Relaxed structures: R-3m SrCN2(01-12) on Fm-3m Mg2Ge(110)

4 cells of SrCN2(01-12) on 3 of Mg2Ge(110), with [2-1-10] along [1-1-2]; the film is strained by −0.7% and −1.7% in the plane and +2.8% along its normal. The learned potential PET-MAD placed the film on the substrate, for up to three pairs of terminations. DFT then relaxed up to 6 Å on each side of the interface, with the rest of the substrate held and the rest of the film rigid, and the same atoms of each slab alone.

The interface (24 C, 30 Ge, 60 Mg, 48 N and 24 Sr atoms), relaxed in r2SCAN+rVV10:
186
Lattice="4.4848 6.3425 0 -8.9696 6.3425 0 0 0 53.76" pbc="T T F"
Ge -2.241 3.172 7.199
Ge 2.244 3.172 7.199
Ge -2.241 9.514 7.199
Mg 0.001 1.714 7.292
Mg -4.484 4.628 7.295
Mg 0.001 4.628 7.295
Mg -4.484 8.056 7.292
Mg 0.001 8.056 7.292
Mg -4.484 10.97 7.295
Ge 0 0 9.415
Mg -2.242 1.612 9.446
Mg -2.241 4.732 9.445
Mg 2.244 4.732 9.445
Ge -4.485 6.343 9.415
Ge 0 6.343 9.415
Mg -6.727 7.954 9.446
Mg -2.242 7.954 9.446
Mg -2.241 11.074 9.445
Mg 0 1.586 11.712
Ge -2.242 3.171 11.712
Ge 2.242 3.171 11.712
Mg -4.485 4.757 11.712
Mg 0 4.757 11.712
Mg -4.485 7.928 11.712
Mg 0 7.928 11.712
Ge -2.242 9.514 11.712
Mg -4.485 11.099 11.712
Ge 0 0 13.955
Mg -2.242 1.586 13.955
Mg -6.727 4.757 13.955
Mg -2.242 4.757 13.955
Mg 2.242 4.757 13.955
Ge -4.485 6.343 13.955
Ge 0 6.343 13.955
Mg -6.727 7.928 13.955
Mg -2.242 7.928 13.955
Mg 0 1.586 16.197
Ge -2.242 3.171 16.197
Ge 2.242 3.171 16.197
Mg -4.485 4.757 16.197
Mg 0 4.757 16.197
Mg -4.485 7.928 16.197
Mg 0 7.928 16.197
Ge -2.242 9.514 16.197
Mg -4.485 11.099 16.197
Ge 0 0 18.44
Mg -2.242 1.586 18.44
Mg -6.727 4.757 18.44
Mg -2.242 4.757 18.44
Mg 2.242 4.757 18.44
Ge -4.485 6.343 18.44
Ge 0 6.343 18.44
Mg -6.727 7.928 18.44
Mg -2.242 7.928 18.44
Mg 0 1.586 20.682
Ge -2.242 3.171 20.682
Ge 2.242 3.171 20.682
Mg -4.485 4.757 20.682
Mg 0 4.757 20.682
Mg -4.485 7.928 20.682
Mg 0 7.928 20.682
Ge -2.242 9.514 20.682
Mg -4.485 11.099 20.682
Mg -2.239 4.761 22.947
Mg 2.252 4.762 22.906
Ge 0.004 6.337 22.938
Ge 4.472 6.347 22.913
Ge -4.474 6.351 22.925
Mg -6.718 7.918 22.95
Mg -2.212 7.94 22.936
Mg 2.207 7.932 22.929
Mg -2.258 11.094 22.926
Mg -4.592 4.754 25.133
Mg -0.097 1.55 25.154
Ge -2.272 3.144 25.234
Mg 0.083 4.753 25.171
Mg -4.328 7.9 25.233
Ge -6.707 9.529 25.17
Ge -2.226 9.49 25.2
Mg -4.444 11.092 25.189
Mg -0.061 7.892 25.298
Mg -2.266 5.208 26.841
Mg -6.749 7.59 26.873
Mg -2.184 11.046 27.394
Ge -4.442 12.585 27.442
Mg 2.171 4.684 27.52
Ge -0.018 6.34 27.516
Ge -4.509 6.376 27.554
Mg 2.324 7.868 27.567
Mg -2.279 7.949 27.996
N -2.17 9.826 29.074
N 2.124 3.715 29.467
N -1.999 2.057 29.643
C -1.244 9.953 29.898
C -1.13 1.386 30.225
C 1.275 4.222 30.228
Sr -6.704 7.567 30.226
Sr -4.468 10.727 30.209
Sr -2.288 4.548 30.277
N -2.26 7.083 30.551
Sr 0.256 7.326 30.552
N -4.834 3.715 30.717
C -3.336 7.668 30.707
N -0.303 0.71 30.818
N -4.381 8.248 30.947
N 0.475 4.709 31.011
N -6.928 7.751 32.834
N -4.735 10.892 32.819
N -2.467 4.562 32.863
N -0.217 7.733 33.089
Sr -0.377 0.727 33.402
Sr -4.918 3.921 33.376
C -1.585 3.924 33.436
Sr 1.744 3.943 33.364
C -6.046 7.118 33.412
Sr -2.711 7.132 33.367
C -3.84 10.279 33.399
C 0.712 7.093 33.569
N -0.702 3.278 33.998
N 1.662 6.444 34.005
N -5.168 6.465 33.975
N -2.925 9.678 33.965
N -0.175 0.507 35.942
N -4.66 3.679 35.942
N 2.068 3.679 35.942
N -2.417 6.85 35.942
C -3.747 3.153 36.572
Sr -0.385 3.153 36.571
C -8.232 6.324 36.572
Sr -4.87 6.324 36.571
C -1.505 6.324 36.572
Sr 1.857 6.324 36.571
C -5.99 9.495 36.572
Sr -2.628 9.495 36.571
N -2.836 2.625 37.203
N -7.321 5.796 37.203
N -0.593 5.796 37.203
N -5.078 8.967 37.203
N -0.198 2.902 39.148
N -4.683 6.073 39.148
N 2.045 6.073 39.148
N -2.44 9.245 39.148
Sr -2.651 2.376 39.778
C 0.715 2.376 39.779
Sr -7.135 5.547 39.778
C -3.77 5.548 39.779
Sr -0.408 5.547 39.778
C 2.957 5.548 39.779
Sr -4.893 8.719 39.778
C -1.528 8.719 39.779
N -2.859 5.02 40.409
N -7.343 8.191 40.409
N -0.616 8.191 40.409
N -5.101 11.362 40.409
N -2.374 2.227 42.381
N -6.859 5.398 42.381
N -0.132 5.398 42.381
N -4.617 8.569 42.381
C -1.478 1.602 42.939
C -5.962 4.773 42.939
C 0.765 4.773 42.939
C -3.72 7.945 42.939
Sr -2.594 4.77 42.993
Sr -7.079 7.941 42.993
Sr -0.352 7.941 42.993
Sr -4.836 11.112 42.993
N -0.581 0.975 43.494
N -5.066 4.146 43.494
N 1.661 4.147 43.494
N -2.824 7.318 43.494
N -2.444 4.662 45.636
N -6.928 7.834 45.636
N -0.201 7.834 45.636
N -4.686 11.005 45.636
Sr -0.43 0.867 46.047
Sr -4.915 4.039 46.047
Sr 1.812 4.039 46.047
Sr -2.673 7.21 46.047
C -1.498 4.001 46.086
C -5.982 7.172 46.086
C 0.745 7.172 46.086
C -3.74 10.344 46.086
N -0.564 3.345 46.509
N -5.048 6.516 46.509
N 1.679 6.517 46.509
N -2.806 9.688 46.509

The strained slab of R-3m SrCN2(01-12) alone (24 C, 48 N and 24 Sr atoms), relaxed in r2SCAN+rVV10:
96
Lattice="4.4848 6.3425 0 -8.9696 6.3425 0 0 0 30.24" pbc="T T F"
N -2.501 2.198 6.803
N -6.986 5.37 6.803
N -0.259 5.369 6.803
N -4.744 8.541 6.803
C -1.569 1.539 7.232
C -6.054 4.71 7.232
C 0.673 4.71 7.232
C -3.811 7.881 7.232
Sr -2.638 4.673 7.257
Sr -7.123 7.845 7.257
Sr -0.396 7.845 7.257
Sr -4.88 11.016 7.257
N -0.623 0.87 7.672
N -5.108 4.041 7.672
N 1.619 4.041 7.672
N -2.865 7.213 7.672
N -2.511 4.583 9.807
N -6.996 7.755 9.807
N -0.269 7.755 9.807
N -4.754 10.926 9.807
Sr -0.5 0.786 10.308
Sr -4.985 3.957 10.308
Sr 1.742 3.957 10.308
Sr -2.743 7.128 10.308
C -1.615 3.953 10.364
C -6.1 7.124 10.364
C 0.627 7.124 10.364
C -3.858 10.295 10.364
N -0.717 3.321 10.916
N -5.202 6.492 10.916
N 1.525 6.492 10.916
N -2.959 9.663 10.916
N -0.231 0.534 12.88
N -4.716 3.705 12.88
N 2.011 3.705 12.88
N -2.473 6.877 12.88
C -3.803 3.179 13.511
Sr -0.441 3.179 13.51
C -8.288 6.351 13.511
Sr -4.926 6.351 13.51
C -1.561 6.351 13.511
Sr 1.801 6.351 13.51
C -6.046 9.522 13.511
Sr -2.684 9.522 13.51
N -2.892 2.651 14.141
N -7.377 5.823 14.141
N -0.65 5.823 14.141
N -5.134 8.994 14.141
N -0.254 2.929 16.087
N -4.739 6.1 16.087
N 1.989 6.1 16.087
N -2.496 9.271 16.087
Sr -2.707 2.403 16.716
C 0.658 2.403 16.717
Sr -7.191 5.574 16.716
C -3.826 5.574 16.717
Sr -0.464 5.574 16.716
C 2.901 5.574 16.717
Sr -4.949 8.745 16.716
C -1.584 8.745 16.717
N -2.915 5.046 17.348
N -7.4 8.217 17.348
N -0.673 8.217 17.348
N -5.157 11.389 17.348
N -2.431 2.253 19.319
N -6.915 5.425 19.319
N -0.188 5.425 19.319
N -4.673 8.596 19.319
C -1.534 1.629 19.877
C -6.018 4.8 19.877
Sr -2.65 4.796 19.932
C 0.709 4.8 19.877
Sr -7.135 7.967 19.932
C -3.776 7.971 19.877
Sr -0.408 7.967 19.932
Sr -4.893 11.139 19.932
N -0.637 1.002 20.433
N -5.122 4.173 20.433
N 1.605 4.173 20.433
N -2.88 7.344 20.433
N -2.5 4.689 22.574
N -6.985 7.86 22.574
N -0.257 7.86 22.574
N -4.742 11.031 22.574
Sr -0.486 0.894 22.985
C -1.554 4.028 23.025
Sr -4.971 4.065 22.985
Sr 1.756 4.065 22.985
C -6.039 7.199 23.025
Sr -2.729 7.236 22.985
C 0.689 7.199 23.025
C -3.796 10.37 23.025
N -0.62 3.372 23.448
N -5.105 6.543 23.448
N 1.622 6.543 23.448
N -2.862 9.714 23.448
